Relaxed surfaces of ScZr2N2 (R-3m)

Miller indices refer to the conventional cell with roughly a = 3.2 Å, c = 23.0 Å. A slab's termination, or an adsorbate's site, needn't be the most stable one. Unless it was free, the lattice is the bulk crystal's, which may come from another functional.

A (01-15) slab (10 N, 5 Sc and 10 Zr atoms, net moment 2.5 μB), relaxed in r2SCAN:
25
Lattice="3.2485 0 0 1.6243 9.1254 0 0 0 25.2398" pbc="T T F"
Zr 1.625 6.399 7.62
N 3.249 4.955 7.714
N 3.248 1.747 7.98
Sc 1.624 3.346 7.952
Zr 1.624 0.271 8.13
Zr 3.249 5.095 10.008
N 1.624 3.485 10.095
N 1.624 0.315 10.297
Sc 3.248 1.93 10.278
Zr 1.624 7.844 10.425
Zr 1.624 3.615 12.391
N 3.248 2.035 12.51
Sc 1.624 0.452 12.62
N 1.624 7.995 12.73
Zr 3.249 6.415 12.849
Zr 3.249 2.186 14.815
N 1.624 0.59 14.943
Sc 1.624 8.1 14.962
N 3.249 6.545 15.145
Zr 1.624 4.935 15.231
Zr 1.625 0.633 17.11
Sc 3.249 6.685 17.288
N 1.624 8.283 17.26
N 1.624 5.076 17.526
Zr 3.248 3.631 17.619

A (01-18) slab (12 N, 6 Sc and 12 Zr atoms, net moment 3.6 μB), relaxed in r2SCAN:
30
Lattice="3.2485 0 0 0 10.843 0 0 0 25.9924" pbc="T T F"
Zr 0 3.857 7.619
N 1.624 5.311 7.758
Sc 0 6.904 8.063
N 1.624 8.529 8.166
Zr 0 9.979 8.382
Zr 1.624 1.813 9.554
N 0 3.415 9.706
Sc 1.624 5.013 10.031
N 0 6.578 10.184
Zr 1.624 8.173 10.441
Zr 0 10.73 11.512
N 1.624 1.469 11.734
Sc 0 3.057 11.995
N 1.624 4.627 12.23
Zr 0 6.203 12.438
Zr 1.624 8.808 13.555
N 0 10.384 13.762
Sc 1.624 1.111 13.998
N 0 2.699 14.258
Zr 1.624 4.281 14.48
Zr 0 6.838 15.551
N 1.624 8.433 15.808
Sc 0 9.997 15.962
N 1.624 0.752 16.286
Zr 0 2.355 16.439
Zr 1.624 5.032 17.61
N 0 6.482 17.827
Sc 1.624 8.107 17.929
N 0 9.7 18.234
Zr 1.624 0.311 18.373

A (0 1 -1 11) slab (12 N, 6 Sc and 12 Zr atoms, net moment 6.9 μB), relaxed in r2SCAN:
30
Lattice="3.2485 0 0 1.6243 12.9497 0 0 0 25.317" pbc="T T F"
Zr 3.249 3.231 7.662
N 1.624 4.623 8.025
Sc 3.249 6.142 8.573
N 1.624 7.72 8.918
Zr 1.624 0.89 9.188
Zr 3.249 9.13 9.334
N 3.249 2.429 9.677
Sc 1.624 3.957 10.236
N 3.249 5.487 10.618
Zr 1.624 11.638 10.882
Zr 1.624 7.019 11.11
N 1.624 0.213 11.309
Sc 3.249 1.729 11.824
N 1.624 3.247 12.335
Zr 3.249 9.408 12.493
Zr 3.249 4.79 12.824
N 1.624 10.952 12.982
Sc 3.249 12.469 13.493
N 3.249 1.035 14.008
Zr 1.624 7.179 14.207
Zr 1.624 2.56 14.435
N 3.249 8.712 14.699
Sc 1.624 10.241 15.081
N 3.249 11.77 15.64
Zr 3.249 5.069 15.983
Zr 3.249 0.358 16.129
N 1.624 6.478 16.399
Sc 3.249 8.057 16.744
N 1.624 9.575 17.292
Zr 3.249 10.967 17.655
